Relaxed structures: P41212 SiO2(100) on Fm-3m BaSe(100)

4 cells of SiO2(100) on 6 of BaSe(100), with [001] along [001]; the film is strained by +0.1% and −3.6% in the plane and +0.2% along its normal. The learned potential PET-MAD placed the film on the substrate, for up to three pairs of terminations. DFT then relaxed up to 6 Å on each side of the interface, with the rest of the substrate held and the rest of the film rigid, and the same atoms of each slab alone.

The interface (36 Ba, 128 O, 36 Se and 64 Si atoms), relaxed in r2SCAN+rVV10:
264
Lattice="4.6734 4.6734 0 -14.0203 14.0203 0 0 0 51.2" pbc="T T F"
Se 0.002 0.005 6.854
Ba -2.334 2.341 6.877
Ba 2.339 2.341 6.877
Se -4.672 4.679 6.854
Se 0.002 4.679 6.854
Ba -7.008 7.014 6.877
Ba -2.334 7.014 6.877
Se -9.345 9.352 6.854
Se -4.672 9.352 6.854
Ba -11.681 11.687 6.877
Ba -7.008 11.687 6.877
Se -9.345 14.026 6.854
Ba 0.003 0.005 10.107
Se -2.335 2.343 10.112
Se 2.338 2.343 10.112
Ba -4.67 4.679 10.107
Ba 0.003 4.679 10.107
Se -7.008 7.017 10.112
Se -2.335 7.017 10.112
Ba -9.344 9.352 10.107
Ba -4.67 9.352 10.107
Se -11.682 11.69 10.112
Se -7.009 11.69 10.112
Ba -9.344 14.026 10.107
Se 0 0 13.427
Ba -2.337 2.337 13.427
Ba 2.337 2.337 13.427
Se -4.673 4.673 13.427
Se 0 4.673 13.427
Ba -7.01 7.01 13.427
Ba -2.337 7.01 13.427
Se -9.347 9.347 13.427
Se -4.673 9.347 13.427
Ba -11.684 11.684 13.427
Ba -7.01 11.684 13.427
Se -9.347 14.02 13.427
Ba 0 0 16.732
Se -2.337 2.337 16.732
Se 2.337 2.337 16.732
Ba -4.673 4.673 16.732
Ba 0 4.673 16.732
Se -7.01 7.01 16.732
Se -2.337 7.01 16.732
Ba -9.347 9.347 16.732
Ba -4.673 9.347 16.732
Se -11.684 11.684 16.732
Se -7.01 11.684 16.732
Ba -9.347 14.02 16.732
Se -4.341 4.97 19.905
Ba -2.024 7.272 19.902
Ba -2.235 2.395 19.993
Ba 2.275 2.362 19.998
Se 0.088 4.745 20.006
Se 4.621 4.691 19.985
Se -4.702 9.331 19.993
Ba -7.081 11.529 20.046
Ba -2.332 11.65 19.996
Se -9.533 13.813 19.995
Ba -7.211 16.192 19.959
Se -4.752 13.851 20.298
Se -1.56 8.206 22.907
Ba -3.893 5.856 23
Se -7.68 15.948 22.997
Ba -10.072 13.639 23.186
Se -7.932 11.494 24.093
Ba -5.609 13.817 24.084
Se -1.469 4.199 24.198
Se -5.574 8.249 24.221
Se -12.398 15.567 24.195
Ba -9.825 17.46 24.942
Ba 0.447 6.76 25.058
Ba -2.961 10.091 25.081
O -4.303 12.351 25.819
O 2.656 5.523 25.982
O -0.886 8.873 26.081
O -8.22 15.988 26.161
Si -5.196 7.732 26.346
Si -8.521 11.26 26.257
Si -12.089 14.846 26.288
Si -1.552 4.171 26.41
O -10.161 11.078 26.368
O -11.255 13.445 26.363
O -4.212 6.441 26.54
O -7.778 9.902 26.73
Si -11.581 11.868 26.808
O 0.447 0.529 26.9
O -0.628 2.967 26.947
O -3.097 4.022 26.922
Si -8.061 8.312 26.947
Si -0.967 1.375 27.043
Si -4.493 4.892 27.017
O -6.645 7.437 27.011
O -0.961 5.523 27.145
O -4.477 8.966 27.165
O -8.032 12.485 27.18
O -11.357 15.991 27.179
O -11.749 11.799 28.452
O -3.866 12.905 28.488
O -4.91 4.918 28.586
O 3.305 5.867 28.604
Si -0.842 5.912 28.738
Si -4.388 9.386 28.749
Si -7.921 12.92 28.737
Si -11.281 16.403 28.756
O -1.618 7.311 28.922
O -8.677 14.326 28.91
O 1.844 3.705 28.995
O -5.248 10.721 28.991
O 0.72 6.094 29.083
O -2.828 9.639 29.08
O -9.725 16.713 29.062
O -6.374 13.11 29.151
Si -8.349 15.87 29.269
Si 2.066 5.249 29.4
Si -1.442 8.855 29.367
Si -5.021 12.276 29.39
O -1.498 4.764 29.662
O -4.983 8.2 29.654
O -8.55 11.759 29.665
O -11.919 15.234 29.665
O -1.073 8.911 30.933
O -4.56 12.388 30.93
O -8.016 15.931 30.853
O 2.422 5.384 30.965
Si -1.613 4.289 31.212
Si -5.119 7.794 31.212
Si -8.623 11.299 31.212
Si -12.129 14.804 31.212
O -0.788 2.92 31.424
O -4.293 6.425 31.424
O -7.799 9.93 31.424
O -11.303 13.435 31.424
O 0.341 0.546 31.588
O -3.164 4.051 31.588
O -6.669 7.556 31.588
O -10.174 11.061 31.588
Si -1.03 1.369 31.795
Si -4.535 4.874 31.795
Si -8.04 8.379 31.795
Si -11.545 11.884 31.795
O -0.986 5.442 32.149
O -4.491 8.947 32.149
O -7.996 12.452 32.149
O -11.501 15.957 32.149
O 3.198 5.926 33.34
O -0.308 9.431 33.34
O -3.813 12.936 33.34
O -7.318 16.441 33.34
Si -0.875 5.883 33.695
Si -4.38 9.388 33.695
Si -7.885 12.893 33.695
Si -11.39 16.398 33.695
O 1.805 3.747 33.908
O -1.7 7.252 33.908
O -5.205 10.757 33.908
O -8.71 14.262 33.908
O 0.675 6.121 34.07
O -2.83 9.626 34.07
O -6.335 13.131 34.07
O -9.84 16.636 34.07
Si 2.046 5.299 34.279
Si -1.459 8.804 34.279
Si -4.964 12.309 34.279
Si -8.469 15.814 34.279
O -1.504 4.731 34.632
O -5.009 8.236 34.632
O -8.514 11.741 34.632
O -12.019 15.246 34.632
O 2.493 5.413 35.823
O -1.012 8.918 35.823
O -4.518 12.423 35.823
O -8.023 15.928 35.823
Si -1.613 4.289 36.178
Si -5.119 7.794 36.178
Si -8.623 11.299 36.178
Si -12.129 14.804 36.178
O -0.788 2.92 36.389
O -4.293 6.425 36.389
O -7.799 9.93 36.389
O -11.303 13.435 36.389
O 0.341 0.546 36.553
O -3.164 4.051 36.553
O -6.669 7.556 36.553
O -10.174 11.061 36.553
Si -1.03 1.369 36.761
Si -4.535 4.874 36.761
Si -8.04 8.379 36.761
Si -11.545 11.884 36.761
O -0.986 5.442 37.115
O -4.491 8.947 37.115
O -7.996 12.452 37.115
O -11.501 15.957 37.115
O 3.198 5.926 38.305
O -0.308 9.431 38.305
O -3.813 12.936 38.305
O -7.318 16.441 38.305
Si -0.875 5.883 38.661
Si -4.38 9.388 38.661
Si -7.885 12.893 38.661
Si -11.39 16.398 38.661
O 1.805 3.747 38.874
O -1.7 7.252 38.874
O -5.205 10.757 38.874
O -8.71 14.262 38.874
O 0.675 6.121 39.036
O -2.83 9.626 39.036
O -6.335 13.131 39.036
O -9.84 16.636 39.036
Si 2.046 5.299 39.245
Si -1.459 8.804 39.245
Si -4.964 12.309 39.245
Si -8.469 15.814 39.245
O -1.504 4.731 39.597
O -5.009 8.236 39.597
O -8.514 11.741 39.597
O -12.019 15.246 39.597
O 2.48 5.436 40.798
O -1.025 8.941 40.798
O -4.53 12.446 40.798
O -8.035 15.951 40.798
Si -1.6 4.333 41.161
Si -5.105 7.838 41.161
Si -8.61 11.343 41.161
Si -12.115 14.848 41.161
O -0.782 2.952 41.4
O -4.287 6.457 41.4
O -7.792 9.962 41.4
O -11.297 13.467 41.4
O 0.342 0.561 41.493
O -3.164 4.066 41.493
O -6.669 7.571 41.493
O -10.174 11.076 41.493
Si -1.008 1.393 41.703
Si -4.513 4.898 41.703
Si -8.018 8.403 41.703
Si -11.523 11.908 41.703
O -0.97 5.527 42.044
O -4.475 9.033 42.044
O -7.98 12.538 42.044
O -11.485 16.043 42.044
O 3.104 5.845 43.232
O -0.401 9.35 43.232
O -3.906 12.855 43.232
O -7.411 16.36 43.232
Si 1.798 5.139 43.74
Si -1.085 5.594 43.711
Si -1.707 8.644 43.74
Si -4.59 9.099 43.711
Si -5.212 12.149 43.74
Si -8.095 12.604 43.711
Si -8.717 15.654 43.74
Si -11.6 16.109 43.711
O 1.749 3.606 43.994
O -1.756 7.111 43.994
O -5.262 10.616 43.994
O -8.767 14.121 43.994
O 0.536 5.987 44.086
O -2.969 9.492 44.086
O -6.474 12.997 44.086
O -9.979 16.502 44.086
O -1.755 4.398 44.376
O -5.26 7.903 44.376
O -8.765 11.408 44.376
O -12.27 14.913 44.376

The strained slab of P41212 SiO2(100) alone (128 O and 64 Si atoms), relaxed in r2SCAN+rVV10:
192
Lattice="4.6734 4.6734 0 -14.0203 14.0203 0 0 0 32" pbc="T T F"
O 2.115 5.205 6.929
O -1.381 8.694 6.928
O -4.894 12.215 6.929
O -8.391 15.704 6.928
O 0.181 0.528 7.22
O -0.95 2.804 7.176
O -3.319 4.035 7.219
O -4.46 6.305 7.174
O -6.829 7.538 7.22
O -7.96 9.814 7.177
O -10.33 11.046 7.219
O -11.47 13.316 7.174
Si -1.79 4.08 7.461
Si 3.345 5.86 7.547
Si -5.299 7.582 7.462
Si -0.158 9.36 7.546
Si -8.8 11.091 7.461
Si -3.665 12.87 7.547
Si -12.309 14.593 7.462
Si -7.169 16.371 7.546
O -1.089 5.375 7.996
O -4.597 8.877 7.997
O -8.099 12.385 7.997
O -11.607 15.887 7.996
O 3.322 5.947 9.215
O -0.183 9.452 9.213
O -3.688 12.957 9.215
O -7.193 16.462 9.213
Si -0.84 5.916 9.525
Si -4.346 9.421 9.524
Si -7.85 12.927 9.525
Si -11.356 16.431 9.524
O 1.837 3.759 9.756
O 0.721 6.142 9.82
O -1.668 7.264 9.758
O -2.784 9.646 9.818
O -5.173 10.769 9.756
O -6.289 13.152 9.82
O -8.678 14.274 9.758
O -9.795 16.656 9.818
Si 2.102 5.325 10.071
Si -1.403 8.83 10.071
Si -4.908 12.335 10.071
Si -8.413 15.84 10.071
O -1.462 4.727 10.431
O -4.968 8.232 10.431
O -8.472 11.737 10.431
O -11.978 15.242 10.431
O 2.477 5.439 11.643
O -1.028 8.945 11.643
O -4.533 12.449 11.643
O -8.038 15.956 11.643
Si -1.605 4.297 11.983
Si -5.11 7.802 11.983
Si -8.615 11.307 11.983
Si -12.12 14.812 11.983
O -0.78 2.927 12.194
O -4.285 6.433 12.194
O -7.79 9.938 12.194
O -11.295 13.443 12.194
O 0.35 0.554 12.358
O -3.155 4.059 12.358
O -6.66 7.564 12.358
O -10.165 11.069 12.358
Si -1.022 1.376 12.566
Si -4.527 4.881 12.566
Si -8.032 8.386 12.566
Si -11.537 11.892 12.566
O -0.977 5.449 12.92
O -4.482 8.954 12.92
O -7.987 12.459 12.92
O -11.492 15.964 12.92
O 3.206 5.933 14.11
O -0.299 9.438 14.11
O -3.804 12.943 14.11
O -7.309 16.448 14.11
Si -0.867 5.891 14.466
Si -4.372 9.396 14.466
Si -7.877 12.901 14.466
Si -11.382 16.406 14.466
O 1.813 3.755 14.679
O -1.692 7.26 14.679
O -5.197 10.765 14.679
O -8.702 14.27 14.679
O 0.684 6.129 14.841
O -2.821 9.634 14.841
O -6.326 13.139 14.841
O -9.832 16.644 14.841
Si 2.055 5.307 15.05
Si -1.45 8.812 15.05
Si -4.955 12.317 15.05
Si -8.461 15.822 15.05
O -1.495 4.738 15.403
O -5 8.243 15.403
O -8.505 11.748 15.403
O -12.01 15.253 15.403
O 2.501 5.42 16.594
O -1.004 8.925 16.594
O -4.509 12.43 16.594
O -8.014 15.935 16.594
Si -1.605 4.297 16.948
Si -5.11 7.802 16.948
Si -8.615 11.307 16.948
Si -12.12 14.812 16.948
O -0.78 2.927 17.16
O -4.285 6.433 17.16
O -7.79 9.938 17.16
O -11.295 13.443 17.16
O 0.35 0.554 17.324
O -3.155 4.059 17.324
O -6.66 7.564 17.324
O -10.165 11.069 17.324
Si -1.022 1.376 17.532
Si -4.527 4.881 17.532
Si -8.032 8.386 17.532
Si -11.537 11.892 17.532
O -0.977 5.449 17.886
O -4.482 8.954 17.886
O -7.987 12.459 17.886
O -11.492 15.964 17.886
O 3.206 5.933 19.076
O -0.299 9.438 19.076
O -3.804 12.943 19.076
O -7.309 16.448 19.076
Si -0.867 5.891 19.432
Si -4.372 9.396 19.432
Si -7.877 12.901 19.432
Si -11.382 16.406 19.432
O 1.813 3.755 19.644
O -1.692 7.26 19.644
O -5.197 10.765 19.644
O -8.702 14.27 19.644
O 0.684 6.129 19.807
O -2.821 9.634 19.807
O -6.326 13.139 19.807
O -9.832 16.644 19.807
Si 2.055 5.307 20.015
Si -1.45 8.812 20.015
Si -4.955 12.317 20.015
Si -8.461 15.822 20.015
O -1.495 4.738 20.368
O -5 8.243 20.368
O -8.505 11.748 20.368
O -12.01 15.253 20.368
O 2.489 5.443 21.569
O -1.016 8.948 21.569
O -4.521 12.453 21.569
O -8.027 15.958 21.569
Si -1.591 4.341 21.932
Si -5.097 7.846 21.932
Si -8.602 11.351 21.932
Si -12.107 14.856 21.932
O -0.773 2.959 22.171
O -4.278 6.464 22.171
O -7.784 9.969 22.171
O -11.289 13.475 22.171
O 0.35 0.569 22.264
O -3.155 4.074 22.264
O -6.66 7.579 22.264
O -10.165 11.084 22.264
Si -0.999 1.4 22.474
Si -4.504 4.905 22.474
Si -8.009 8.41 22.474
Si -11.514 11.915 22.474
O -0.961 5.535 22.815
O -4.466 9.04 22.815
O -7.971 12.545 22.815
O -11.476 16.05 22.815
O 3.112 5.852 24.003
O -0.393 9.357 24.003
O -3.898 12.863 24.003
O -7.403 16.368 24.003
Si 1.806 5.147 24.511
Si -1.077 5.602 24.482
Si -1.699 8.652 24.511
Si -4.582 9.107 24.482
Si -5.204 12.157 24.511
Si -8.087 12.612 24.482
Si -8.709 15.662 24.511
Si -11.592 16.117 24.482
O 1.757 3.614 24.765
O -1.748 7.119 24.765
O -5.253 10.624 24.765
O -8.758 14.129 24.765
O 0.544 5.995 24.857
O -2.961 9.5 24.857
O -6.466 13.005 24.857
O -9.971 16.51 24.857
O -1.747 4.406 25.147
O -5.252 7.911 25.147
O -8.757 11.416 25.147
O -12.262 14.921 25.147

The interface (36 Ba, 128 O, 36 Se and 64 Si atoms), relaxed in r2SCAN+rVV10:
264
Lattice="4.6734 4.6734 0 -14.0203 14.0203 0 0 0 53.76" pbc="T T F"
Se 0.002 0.005 6.836
Se -4.672 4.679 6.836
Se 0.002 4.679 6.836
Se -9.345 9.352 6.836
Se -4.672 9.352 6.836
Se -9.345 14.026 6.836
Ba -2.334 2.341 6.858
Ba 2.339 2.341 6.858
Ba -7.008 7.014 6.858
Ba -2.334 7.014 6.858
Ba -11.681 11.687 6.858
Ba -7.008 11.687 6.858
Ba 0.003 0.005 10.088
Se -2.335 2.343 10.094
Se 2.338 2.343 10.094
Ba -4.67 4.679 10.088
Ba 0.003 4.679 10.088
Se -7.008 7.017 10.094
Se -2.335 7.017 10.094
Ba -9.344 9.352 10.088
Ba -4.67 9.352 10.088
Se -11.682 11.69 10.094
Se -7.009 11.69 10.094
Ba -9.344 14.026 10.088
Se 0 0 13.409
Ba -2.337 2.337 13.409
Ba 2.337 2.337 13.409
Se -4.673 4.673 13.409
Se 0 4.673 13.409
Ba -7.01 7.01 13.409
Ba -2.337 7.01 13.409
Se -9.347 9.347 13.409
Se -4.673 9.347 13.409
Ba -11.684 11.684 13.409
Ba -7.01 11.684 13.409
Se -9.347 14.02 13.409
Ba 0 0 16.713
Se -2.337 2.337 16.713
Se 2.337 2.337 16.713
Ba -4.673 4.673 16.713
Ba 0 4.673 16.713
Se -7.01 7.01 16.713
Se -2.337 7.01 16.713
Ba -9.347 9.347 16.713
Ba -4.673 9.347 16.713
Se -11.684 11.684 16.713
Se -7.01 11.684 16.713
Ba -9.347 14.02 16.713
Se 0.03 0.033 20.035
Se -0.002 4.669 20.002
Ba -2.316 7.063 20.047
Se -9.321 9.34 20.039
Ba -2.376 11.634 20.018
Se -9.359 13.999 20.007
Ba -7.001 16.324 20.024
Ba -11.648 16.378 19.993
Ba -2.35 2.353 20.059
Se -4.632 4.721 20.073
Se -4.731 9.286 20.055
Ba -6.989 11.672 20.064
Se -2.115 7.102 23.242
Se -2.601 11.265 23.175
Se -7.064 16.259 23.235
Se -11.573 16.46 23.193
Se 2.284 6.991 23.341
Se -6.97 11.756 23.282
Ba -13.91 14.084 23.274
Ba 0.034 4.636 23.383
Ba -9.264 9.325 23.421
Ba -4.567 4.837 23.473
Ba -9.413 13.988 23.456
Ba -4.986 8.998 23.96
O -7.413 9.037 25.292
O -4.348 6.885 25.623
O -0.144 3.565 25.693
O -10.591 13.817 25.691
Si -7.761 8.531 26.729
Si -0.26 2.921 27.067
Si -4.197 6.427 27.095
Si -10.66 13.194 27.094
O 0.279 1.33 27.222
O -3.322 4.939 27.183
O -10.137 11.68 27.323
O -4.528 13.833 27.291
O -1.816 2.746 27.714
O -12.288 13.097 27.694
O -5.577 5.999 27.848
O -6.511 8.591 27.882
Si -3.029 3.675 28.021
Si -6.889 6.962 28.008
Si -9.393 10.516 28.147
Si -13.399 14.098 28.078
O -3.343 7.342 28.169
O 0.507 3.7 28.276
O -10.022 14.164 28.257
O -7.856 10.992 28.434
O 0.844 7.944 29.304
O 4.458 4.48 29.379
O -2.653 11.319 29.546
O -5.69 14.901 29.464
Si -3.215 7.749 29.716
Si -6.883 11.304 29.689
Si -9.916 14.782 29.714
Si 0.466 4.264 29.763
O -5.256 11.313 29.82
O -10.78 16.19 29.796
O -0.343 5.664 29.859
O -7.325 12.82 29.998
O -8.374 15.183 30.01
O -1.636 7.955 30.074
O -3.992 9.087 30.119
O 1.994 4.509 30.212
Si 3.364 3.68 30.321
Si -0.25 7.218 30.3
Si -6.986 14.352 30.27
Si -3.859 10.678 30.373
O -0.266 3.176 30.709
O -3.753 6.562 30.681
O -7.359 10.193 30.742
O -10.667 13.765 30.738
O 0.26 7.347 31.824
O -3.401 10.917 31.935
O -6.787 14.429 31.875
O -10.23 17.798 31.863
Si -0.384 2.72 32.249
Si -3.889 6.225 32.249
Si -7.394 9.73 32.249
Si -10.899 13.235 32.249
O 0.441 1.35 32.461
O -3.064 4.855 32.461
O -6.569 8.36 32.461
O -10.074 11.865 32.461
O -1.934 2.482 32.625
O -5.439 5.987 32.625
O -8.944 9.492 32.625
O -12.449 12.997 32.625
Si 1.368 7.978 32.833
Si -2.137 11.483 32.833
Si -5.642 14.988 32.833
Si -9.147 18.493 32.833
O 0.244 3.872 33.187
O -3.261 7.377 33.187
O -6.766 10.882 33.187
O -10.271 14.387 33.187
O 0.922 7.861 34.377
O -2.583 11.366 34.377
O -6.088 14.871 34.377
O -9.593 18.376 34.377
Si 0.354 4.313 34.733
Si -3.151 7.818 34.733
Si -6.656 11.323 34.733
Si -10.161 14.829 34.733
O -0.47 5.683 34.945
O -3.975 9.188 34.945
O -7.481 12.693 34.945
O -10.986 16.198 34.945
O 1.905 4.551 35.108
O -1.6 8.057 35.108
O -5.105 11.562 35.108
O -8.61 15.067 35.108
Si 3.276 3.729 35.316
Si -0.229 7.234 35.316
Si -3.734 10.739 35.316
Si -7.239 14.245 35.316
O -0.274 3.161 35.669
O -3.779 6.666 35.669
O -7.284 10.171 35.669
O -10.789 13.676 35.669
O 3.722 3.843 36.861
O 0.217 7.348 36.861
O -3.288 10.853 36.861
O -6.793 14.358 36.861
Si -0.384 2.72 37.215
Si -3.889 6.225 37.215
Si -7.394 9.73 37.215
Si -10.899 13.235 37.215
O 0.441 1.35 37.427
O -3.064 4.855 37.427
O -6.569 8.36 37.427
O -10.074 11.865 37.427
O -1.934 2.482 37.591
O -5.439 5.987 37.591
O -8.944 9.492 37.591
O -12.449 12.997 37.591
Si 1.368 7.978 37.799
Si -2.137 11.483 37.799
Si -5.642 14.988 37.799
Si -9.147 18.493 37.799
O 0.244 3.872 38.153
O -3.261 7.377 38.153
O -6.766 10.882 38.153
O -10.271 14.387 38.153
O 0.922 7.861 39.343
O -2.583 11.366 39.343
O -6.088 14.871 39.343
O -9.593 18.376 39.343
Si 0.354 4.313 39.698
Si -3.151 7.818 39.698
Si -6.656 11.323 39.698
Si -10.161 14.829 39.698
O -0.47 5.683 39.911
O -3.975 9.188 39.911
O -7.481 12.693 39.911
O -10.986 16.198 39.911
O 1.905 4.551 40.073
O -1.6 8.057 40.073
O -5.105 11.562 40.073
O -8.61 15.067 40.073
Si 3.276 3.729 40.282
Si -0.229 7.234 40.282
Si -3.734 10.739 40.282
Si -7.239 14.245 40.282
O -0.274 3.161 40.635
O -3.779 6.666 40.635
O -7.284 10.171 40.635
O -10.789 13.676 40.635
O 3.734 3.799 41.834
O 0.229 7.304 41.834
O -3.276 10.809 41.834
O -6.781 14.315 41.834
Si -0.382 2.629 42.138
Si -3.887 6.134 42.138
Si -7.392 9.639 42.138
Si -10.897 13.144 42.138
O 0.489 1.292 42.274
O -3.016 4.797 42.274
O -6.521 8.302 42.274
O -10.026 11.807 42.274
O -1.917 2.416 42.574
O -5.422 5.921 42.574
O -8.927 9.426 42.574
O -12.432 12.931 42.574
Si 1.387 7.952 42.765
Si -2.118 11.457 42.765
Si -5.623 14.962 42.765
Si -9.128 18.467 42.765
O 0.297 3.729 43.144
O -3.208 7.234 43.144
O -6.713 10.739 43.144
O -10.218 14.244 43.144
Si 0.642 4.674 44.343
O 0.961 7.955 44.297
Si -2.863 8.179 44.343
O -2.545 11.46 44.297
Si -6.368 11.684 44.343
O -6.05 14.965 44.297
Si -9.873 15.189 44.343
O -9.555 18.47 44.297
O -0.397 5.785 44.671
O -3.902 9.29 44.671
O -7.407 12.795 44.671
O -10.912 16.3 44.671
O 1.996 4.565 45.072
O -1.509 8.07 45.072
O -5.014 11.575 45.072
O -8.519 15.08 45.072
Si 3.463 3.797 45.44
Si -0.042 7.302 45.44
Si -3.547 10.807 45.44
Si -7.052 14.312 45.44
O 0.375 7.221 46.89
O -3.13 10.726 46.89
O -6.635 14.231 46.89
O -10.14 17.736 46.89

The strained slab of P41212 SiO2(100) alone (128 O and 64 Si atoms), relaxed in r2SCAN+rVV10:
192
Lattice="4.6734 4.6734 0 -14.0203 14.0203 0 0 0 34.56" pbc="T T F"
O -0.583 3.466 6.749
O -3.98 6.978 6.699
O -11.066 13.694 6.771
O -6.698 10.585 6.927
Si -7.547 9.745 7.845
O -9.183 9.482 8.002
Si -0.368 2.883 8.121
Si -3.849 6.414 8.089
Si -10.838 13.33 8.218
O 0.349 1.373 8.364
O -3.152 4.904 8.4
O -6.877 8.338 8.456
O -10.082 11.941 8.711
O -5.354 6.08 8.9
O -1.837 2.564 9.009
Si -6.577 6.991 9.133
O -12.321 13.102 9.122
Si -3.003 3.575 9.163
Si -9.576 10.544 9.153
Si -13.487 14.115 9.207
O 0.406 3.776 9.294
O -3.141 7.321 9.29
O -10.116 14.415 9.251
O -7.819 10.702 9.454
O 4.226 4.518 10.416
O 0.691 7.927 10.353
O -2.783 11.269 10.365
O -5.786 14.665 10.408
Si -6.922 11.263 10.733
Si 0.338 4.255 10.797
Si -3.181 7.729 10.815
O -5.3 11.325 10.837
Si -10.02 14.826 10.769
O -0.512 5.644 10.958
O -7.501 12.726 10.976
O -10.898 16.191 10.99
O -4.069 9.065 11.078
O -8.445 15.142 11.107
Si -3.914 10.639 11.349
Si -7.104 14.265 11.293
Si 3.217 3.713 11.409
O 1.83 4.515 11.357
Si -0.315 7.18 11.394
O -1.686 8.013 11.356
O -0.357 3.135 11.743
O -3.846 6.569 11.728
O -7.345 10.122 11.769
O -10.674 13.707 11.769
O 3.718 3.788 12.934
O 0.235 7.277 12.901
O -3.376 10.915 12.862
O -6.759 14.316 12.874
Si -0.411 2.678 13.285
Si -3.916 6.183 13.285
Si -7.421 9.688 13.285
Si -10.926 13.193 13.285
O 0.414 1.309 13.497
O -3.091 4.814 13.497
O -6.596 8.319 13.497
O -10.101 11.824 13.497
O -1.961 2.44 13.661
O -5.466 5.945 13.661
O -8.971 9.45 13.661
O -12.476 12.955 13.661
Si 1.341 7.936 13.868
Si -2.164 11.441 13.868
Si -5.669 14.946 13.868
Si -9.174 18.451 13.868
O 0.217 3.831 14.222
O -3.288 7.336 14.222
O -6.793 10.841 14.222
O -10.298 14.346 14.222
O 0.895 7.82 15.413
O -2.61 11.325 15.413
O -6.115 14.83 15.413
O -9.62 18.335 15.413
Si 0.327 4.272 15.768
Si -3.178 7.777 15.768
Si -6.683 11.282 15.768
Si -10.188 14.787 15.768
O -0.497 5.641 15.981
O -4.002 9.146 15.981
O -7.508 12.651 15.981
O -11.013 16.157 15.981
O 1.878 4.51 16.143
O -1.627 8.015 16.143
O -5.132 11.52 16.143
O -8.637 15.025 16.143
Si 3.249 3.688 16.352
Si -0.256 7.193 16.352
Si -3.761 10.698 16.352
Si -7.266 14.203 16.352
O -0.301 3.12 16.705
O -3.806 6.625 16.705
O -7.311 10.13 16.705
O -10.816 13.635 16.705
O 3.695 3.802 17.896
O 0.19 7.307 17.896
O -3.315 10.812 17.896
O -6.82 14.317 17.896
Si -0.411 2.678 18.251
Si -3.916 6.183 18.251
Si -7.421 9.688 18.251
Si -10.926 13.193 18.251
O 0.414 1.309 18.462
O -3.091 4.814 18.462
O -6.596 8.319 18.462
O -10.101 11.824 18.462
O -1.961 2.44 18.626
O -5.466 5.945 18.626
O -8.971 9.45 18.626
O -12.476 12.955 18.626
Si 1.341 7.936 18.834
Si -2.164 11.441 18.834
Si -5.669 14.946 18.834
Si -9.174 18.451 18.834
O 0.217 3.831 19.188
O -3.288 7.336 19.188
O -6.793 10.841 19.188
O -10.298 14.346 19.188
O 0.895 7.82 20.378
O -2.61 11.325 20.378
O -6.115 14.83 20.378
O -9.62 18.335 20.378
Si 0.327 4.272 20.734
Si -3.178 7.777 20.734
Si -6.683 11.282 20.734
Si -10.188 14.787 20.734
O -0.497 5.641 20.947
O -4.002 9.146 20.947
O -7.508 12.651 20.947
O -11.013 16.157 20.947
O 1.878 4.51 21.109
O -1.627 8.015 21.109
O -5.132 11.52 21.109
O -8.637 15.025 21.109
Si 3.249 3.688 21.318
Si -0.256 7.193 21.318
Si -3.761 10.698 21.318
Si -7.266 14.203 21.318
O -0.301 3.12 21.671
O -3.806 6.625 21.671
O -7.311 10.13 21.671
O -10.816 13.635 21.671
O 3.707 3.758 22.87
O 0.202 7.263 22.87
O -3.303 10.768 22.87
O -6.808 14.273 22.87
Si -0.409 2.588 23.174
Si -3.914 6.093 23.174
Si -7.419 9.598 23.174
Si -10.924 13.103 23.174
O 0.462 1.25 23.31
O -3.043 4.755 23.31
O -6.548 8.261 23.31
O -10.053 11.766 23.31
O -1.944 2.375 23.609
O -5.449 5.88 23.609
O -8.954 9.385 23.609
O -12.46 12.89 23.609
Si 1.36 7.911 23.8
Si -2.145 11.416 23.8
Si -5.65 14.921 23.8
Si -9.155 18.426 23.8
O 0.27 3.688 24.18
O -3.235 7.193 24.18
O -6.74 10.698 24.18
O -10.245 14.203 24.18
O 0.934 7.913 25.332
O -2.572 11.418 25.332
O -6.077 14.923 25.332
O -9.582 18.428 25.332
Si 0.615 4.633 25.379
Si -2.89 8.138 25.379
Si -6.395 11.643 25.379
Si -9.9 15.148 25.379
O -0.424 5.744 25.706
O -3.929 9.249 25.706
O -7.434 12.754 25.706
O -10.939 16.259 25.706
O 1.969 4.524 26.108
O -1.536 8.029 26.108
O -5.041 11.534 26.108
O -8.546 15.039 26.108
Si 3.436 3.756 26.476
Si -0.069 7.261 26.476
Si -3.574 10.766 26.476
Si -7.079 14.271 26.476
O 0.348 7.18 27.926
O -3.157 10.685 27.926
O -6.662 14.19 27.926
O -10.167 17.695 27.926
